Relaxed structures: I4/mcm Ba3SiO5(001) on C2221 Y3TaO7(010)

1 cell of Ba3SiO5(001) on 1 of Y3TaO7(010), with [010] along [001]; the film is strained by +2.8% and +2.4% in the plane and −2.0% along its normal. The learned potential PET-MAD placed the film on the substrate, for up to three pairs of terminations. DFT then relaxed up to 6 Å on each side of the interface, with the rest of the substrate held and the rest of the film rigid, and the same atoms of each slab alone.

The interface (24 Ba, 96 O, 8 Si, 8 Ta and 24 Y atoms), relaxed in r2SCAN+rVV10:
160
Lattice="7.4245 0 0 0 7.4513 0 0 0 57.6" pbc="T T F"
O 1.857 7.445 6.715
Y 1.898 1.614 7.994
Y 1.816 5.825 7.997
O 1.857 3.72 8.742
O 3.884 1.573 9.042
O 7.311 1.581 9.002
O 3.827 5.861 9.007
O 7.254 5.867 9.05
O 1.857 7.448 9.618
Ta 3.769 0.025 10.181
Ta 7.372 7.423 10.181
Y 0.109 3.518 10.264
Y 3.6 3.925 10.269
O 5.569 7.449 10.95
O 5.569 3.727 11.359
O 3.42 1.295 11.642
O 0.178 1.525 11.555
O 1.853 3.727 11.622
O 3.531 5.932 11.56
O 0.297 6.171 11.651
Y 5.521 1.727 12.657
Y 5.618 5.725 12.656
Y 1.804 1.944 13.023
Y 1.91 5.505 13.027
O 5.568 0 14.024
O 1.856 0 14.125
O 7.117 2.353 14.141
O 4.02 5.098 14.141
O 3.9 2.202 14.189
O 7.236 5.249 14.189
O 1.856 3.726 14.772
Y 3.712 0.195 15.476
Ta 0 3.718 15.476
Ta 3.712 3.733 15.476
Y 0 7.256 15.476
O 5.568 3.726 16.181
O 5.568 0 16.828
O 3.524 2.202 16.764
O 0.308 2.353 16.811
O 3.405 5.098 16.811
O 0.188 5.249 16.764
O 1.856 0 16.929
Y 5.622 1.991 17.909
Y 5.515 5.46 17.909
Y 1.91 1.735 18.277
Y 1.802 5.716 18.277
O 5.568 3.726 19.257
O 4.02 1.372 19.375
O 7.236 1.524 19.422
O 1.856 3.726 19.359
O 3.9 5.928 19.422
O 7.117 6.079 19.375
O 1.856 0 20.005
Ta 3.712 0.008 20.71
Y 0 3.531 20.71
Y 3.712 3.921 20.71
Ta 0 7.444 20.71
O 5.568 0 21.414
O 3.405 1.372 22.045
O 0.188 1.524 21.998
O 3.524 5.928 21.998
O 0.308 6.079 22.045
O 5.568 3.726 22.061
O 1.856 3.726 22.162
Y 5.61 5.676 23.062
Y 5.509 1.785 23.164
Y 1.911 5.444 23.534
Y 1.814 2.016 23.568
O 4.027 4.835 24.34
O 5.421 7.399 24.426
O 3.9 2.184 24.647
O 7.186 5.222 24.605
O 1.887 0.008 24.785
O 7.173 2.206 24.831
O 1.816 3.774 25.24
Y 7.221 7.283 25.65
Ta 3.719 3.798 25.897
Y 3.838 0.289 25.957
Ta 7.417 3.782 26.101
O 5.537 3.719 26.573
O 3.498 5.477 26.856
O 5.789 0.44 27.212
O 3.262 2.239 27.176
O 0.128 5.559 27.154
O 0.478 2.904 27.69
Y 5.466 5.773 28.297
Y 4.81 1.966 28.73
Ba 1.426 0.719 28.809
Ba 2.056 4.659 29.02
O 3.788 7.309 28.959
O 4.61 4.086 29.228
O 6.713 6.285 30.09
O 2.546 2.546 30.381
O 5.009 1.768 31.027
O 1.433 7.193 31.269
Si 0.086 6.309 31.519
Ba 4.063 6.621 31.506
Si 3.684 2.584 31.584
Ba 0.085 2.325 31.761
O 0.497 4.848 32.121
O 4.11 4.007 32.259
O 6.597 7.063 32.67
O 3.014 1.73 32.829
Ba 1.448 0.181 34.307
O 7.394 2.523 34.266
Ba 2.342 3.971 34.28
Ba 6.009 4.897 34.257
Ba 5.094 1.146 34.405
O 3.719 6.308 34.427
O 2.729 1.658 36.093
O 4.682 3.438 36.093
O 0.891 5.296 36.099
O 6.524 7.237 36.089
Si 3.707 2.546 37.069
Ba 7.421 2.549 37.057
Ba 3.708 6.272 37.086
Si 7.418 6.271 37.071
O 4.6 1.569 38.044
O 0.963 7.17 38.045
O 2.819 3.52 38.051
O 6.448 5.377 38.051
Ba 6.048 0.19 39.824
Ba 2.341 1.167 39.825
O 7.419 2.547 39.823
Ba 5.069 3.922 39.826
Ba 1.371 4.904 39.825
O 3.706 6.271 39.823
O 4.603 1.57 41.606
O 2.812 3.511 41.596
O 6.441 5.383 41.601
O 0.97 7.164 41.601
Si 3.706 2.545 42.578
Ba 7.42 2.546 42.593
Ba 3.709 6.274 42.564
Si 7.42 6.271 42.577
O 2.736 1.651 43.558
O 4.676 3.445 43.553
O 0.888 5.295 43.552
O 6.532 7.245 43.558
Ba 1.357 0.196 45.333
Ba 5.083 1.179 45.332
O 7.418 2.546 45.33
Ba 2.336 3.915 45.331
Ba 6.053 4.893 45.333
O 3.707 6.272 45.331
O 2.886 1.696 46.948
O 0.671 5.287 46.971
O 6.318 7.18 47.083
O 5.199 2.839 47.62
Ba 0.324 2.69 47.962
Si 7.322 6.291 48.037
Ba 3.702 6.458 48.014
Si 3.678 2.53 48.13
O 2.954 3.966 48.389
O 1.054 7.247 48.7
O 6.404 5.466 49.106
O 3.673 1.649 49.525
Ba 5.412 3.633 50.457
O 7.363 2.398 50.618
Ba 1.572 0.834 50.857

The strained slab of I4/mcm Ba3SiO5(001) alone (24 Ba, 40 O and 8 Si atoms), relaxed in r2SCAN+rVV10:
72
Lattice="7.4245 0 0 0 7.4513 0 0 0 35.84" pbc="T T F"
Ba 5.323 0.521 6.924
O 3.703 6.383 7.16
Ba 1.707 5.166 7.375
O 7.403 7.17 8.239
O 2.613 3.243 8.648
O 4.801 1.595 9.035
O 6.661 4.865 9.367
Si 7.397 6.286 9.637
Ba 0.014 2.349 9.729
Si 3.614 2.508 9.71
Ba 4.065 6.195 9.825
O 1.498 5.952 10.136
O 2.708 1.556 10.701
O 4.333 3.58 10.739
O 6.624 7.128 10.819
O 7.403 2.593 12.308
Ba 1.408 0.156 12.425
Ba 5.061 1.188 12.427
Ba 2.332 3.929 12.42
Ba 6.038 4.872 12.416
O 3.76 6.27 12.542
O 2.731 1.671 14.201
O 4.683 3.452 14.201
O 0.892 5.309 14.207
O 6.526 7.251 14.197
Si 3.709 2.559 15.177
Ba 7.423 2.562 15.165
Ba 3.709 6.285 15.194
Si 7.42 6.284 15.179
O 4.601 1.583 16.152
O 2.821 3.533 16.159
O 6.449 5.391 16.159
O 0.965 7.184 16.154
Ba 6.049 0.203 17.932
Ba 2.342 1.181 17.933
O 7.42 2.56 17.931
Ba 5.07 3.936 17.934
Ba 1.372 4.918 17.933
O 3.707 6.285 17.931
O 4.604 1.584 19.714
O 2.814 3.525 19.704
O 6.443 5.397 19.709
O 0.971 7.178 19.709
Si 3.708 2.559 20.686
Ba 7.421 2.56 20.701
Ba 3.71 6.288 20.672
Si 7.421 6.285 20.685
O 2.737 1.665 21.666
O 4.677 3.458 21.661
O 0.889 5.309 21.66
O 6.533 7.259 21.666
Ba 1.358 0.21 23.441
Ba 5.084 1.192 23.44
O 7.419 2.559 23.438
Ba 2.337 3.929 23.439
Ba 6.054 4.906 23.441
O 3.708 6.286 23.439
O 2.887 1.71 25.056
O 0.672 5.301 25.079
O 6.32 7.194 25.191
O 5.2 2.852 25.729
Ba 0.325 2.704 26.07
Si 7.324 6.304 26.145
Ba 3.704 6.471 26.122
Si 3.68 2.544 26.238
O 2.955 3.98 26.497
O 1.056 7.26 26.808
O 6.405 5.479 27.214
O 3.675 1.663 27.633
Ba 5.413 3.647 28.565
O 7.365 2.412 28.726
Ba 1.573 0.848 28.965
